Relaxed structures: Fm-3m Rb2PtCl6(110) on Fm-3m Cs2PtCl6(110)

1 cell of Rb2PtCl6(110) on 1 of Cs2PtCl6(110), with [1-10] along [1-10]; the film is strained by +3.2% and +3.2% in the plane and −1.6% along its normal. The learned potential PET-MAD placed the film on the substrate, for up to three pairs of terminations. DFT then relaxed up to 6 Å on each side of the interface, with the rest of the substrate held and the rest of the film rigid, and the same atoms of each slab alone.

The interface (72 Cl, 12 Cs, 12 Pt and 12 Rb atoms), relaxed in r2SCAN+rVV10:
108
Lattice="7.1792 0 0 0 10.153 0 0 0 56" pbc="T T F"
Cl 1.934 5.071 7.084
Cl 5.24 5.074 7.079
Cs 0.004 2.634 8.742
Cl 3.589 2.735 8.722
Pt 3.588 5.075 8.723
Cl 3.586 7.416 8.719
Cs 0 7.516 8.746
Cl 1.934 5.073 10.394
Cl 5.246 5.074 10.39
Cl 1.645 10.152 10.638
Cl 5.535 10.151 10.639
Pt 0.001 0.001 12.306
Cl 0 2.339 12.306
Cs 3.59 2.548 12.318
Cs 3.593 7.604 12.316
Cl 0 7.816 12.309
Cl 1.654 0 13.963
Cl 5.526 0 13.963
Cl 1.936 5.077 14.245
Cl 5.243 5.077 14.245
Cs 0 2.538 15.899
Cl 3.59 2.738 15.899
Pt 3.59 5.077 15.899
Cl 3.59 7.415 15.899
Cs 0 7.615 15.899
Cl 1.936 5.077 17.553
Cl 5.243 5.077 17.553
Cl 1.654 0 17.835
Cl 5.526 0 17.835
Pt 0 0 19.489
Cl 0 2.339 19.489
Cs 3.59 2.538 19.489
Cs 3.59 7.615 19.489
Cl 0 7.814 19.489
Cl 1.654 0 21.143
Cl 5.526 0 21.143
Cl 1.936 5.077 21.425
Cl 5.243 5.077 21.425
Cs 0.002 2.534 23.096
Cl 3.588 2.74 23.082
Pt 3.59 5.078 23.08
Cl 3.589 7.417 23.082
Cs 0 7.619 23.098
Cl 1.937 5.076 24.736
Cl 5.24 5.075 24.736
Cl 1.647 0 25.061
Cl 5.524 10.151 25.06
Pt 7.175 0.002 26.72
Cl 7.174 2.341 26.728
Cs 3.587 2.536 26.687
Cs 3.588 7.616 26.684
Cl 7.175 7.817 26.73
Cl 1.636 -0.001 28.382
Cl 5.535 10.151 28.383
Cl 1.907 5.072 28.605
Cl 5.264 5.076 28.604
Rb 7.178 2.55 30.208
Cl 3.588 2.737 30.248
Pt 3.587 5.076 30.237
Cl 3.585 7.414 30.245
Rb 7.172 7.593 30.208
Cl 1.923 5.073 31.877
Cl 5.25 5.076 31.876
Cl 1.658 10.148 32.008
Cl 5.512 10.147 32.009
Cl 7.175 7.811 33.65
Cl 7.177 2.334 33.65
Rb 3.585 2.502 33.659
Rb 3.585 7.634 33.657
Pt 7.175 10.149 33.652
Cl 1.664 10.144 35.292
Cl 5.508 10.146 35.294
Cl 1.917 5.071 35.442
Cl 5.253 5.068 35.443
Rb 7.178 2.547 37.081
Cl 3.584 2.727 37.077
Pt 3.585 5.069 37.078
Cl 3.589 7.411 37.08
Rb 7.173 7.589 37.077
Cl 1.918 5.07 38.715
Cl 5.253 5.067 38.713
Cl 1.663 10.144 38.865
Cl 5.507 10.147 38.864
Cl 7.178 2.334 40.502
Rb 3.584 2.513 40.499
Rb 3.588 7.624 40.502
Cl 7.173 7.804 40.499
Pt 7.174 10.145 40.5
Cl 1.664 10.144 42.135
Cl 5.508 10.146 42.137
Cl 1.917 5.071 42.286
Cl 5.253 5.068 42.287
Rb 0.001 2.542 43.906
Cl 3.584 2.735 43.906
Pt 3.586 5.071 43.932
Cl 3.586 7.408 43.91
Rb 7.171 7.594 43.902
Cl 1.941 5.066 45.601
Cl 5.226 5.067 45.603
Cl 1.649 10.145 45.642
Cl 5.521 10.148 45.638
Rb 3.581 2.291 47.208
Rb 3.592 7.846 47.212
Cl 7.175 2.333 47.314
Cl 7.173 7.807 47.305
Pt 7.174 10.147 47.309
Cl 1.676 10.142 48.921
Cl 5.488 10.142 48.917

The strained slab of Fm-3m Rb2PtCl6(110) alone (36 Cl, 6 Pt and 12 Rb atoms), relaxed in r2SCAN+rVV10:
54
Lattice="7.1792 0 0 0 10.153 0 0 0 33.6" pbc="T T F"
Cl 1.908 5.068 6.682
Cl 5.256 5.066 6.681
Cl 3.582 2.731 8.309
Pt 3.583 5.068 8.294
Cl 3.584 7.405 8.308
Rb 7.177 2.786 8.365
Rb 7.17 7.351 8.365
Cl 1.925 5.069 9.958
Cl 5.241 5.067 9.957
Cl 1.642 10.144 10.004
Cl 5.525 10.146 10.006
Cl 7.175 2.327 11.68
Rb 3.582 2.506 11.678
Rb 3.587 7.631 11.678
Cl 7.173 7.81 11.679
Pt 7.174 10.145 11.662
Cl 1.664 10.144 13.304
Cl 5.508 10.146 13.306
Cl 1.917 5.071 13.455
Cl 5.253 5.068 13.456
Rb 7.178 2.547 15.093
Cl 3.584 2.727 15.09
Pt 3.585 5.069 15.091
Cl 3.589 7.411 15.093
Rb 7.173 7.589 15.089
Cl 1.918 5.07 16.728
Cl 5.253 5.067 16.726
Cl 1.663 10.144 16.878
Cl 5.507 10.147 16.877
Cl 7.178 2.334 18.515
Rb 3.584 2.513 18.511
Rb 3.588 7.624 18.515
Cl 7.173 7.804 18.511
Pt 7.174 10.145 18.513
Cl 1.664 10.144 20.148
Cl 5.508 10.146 20.15
Cl 1.917 5.071 20.299
Cl 5.253 5.068 20.299
Rb 0.001 2.542 21.919
Cl 3.584 2.735 21.918
Pt 3.586 5.071 21.944
Cl 3.586 7.408 21.923
Rb 7.171 7.594 21.915
Cl 1.941 5.066 23.613
Cl 5.226 5.067 23.616
Cl 1.649 10.145 23.655
Cl 5.521 10.148 23.651
Rb 3.581 2.291 25.221
Rb 3.592 7.846 25.224
Cl 7.175 2.333 25.326
Cl 7.173 7.807 25.317
Pt 7.174 10.147 25.321
Cl 1.676 10.142 26.934
Cl 5.488 10.142 26.93
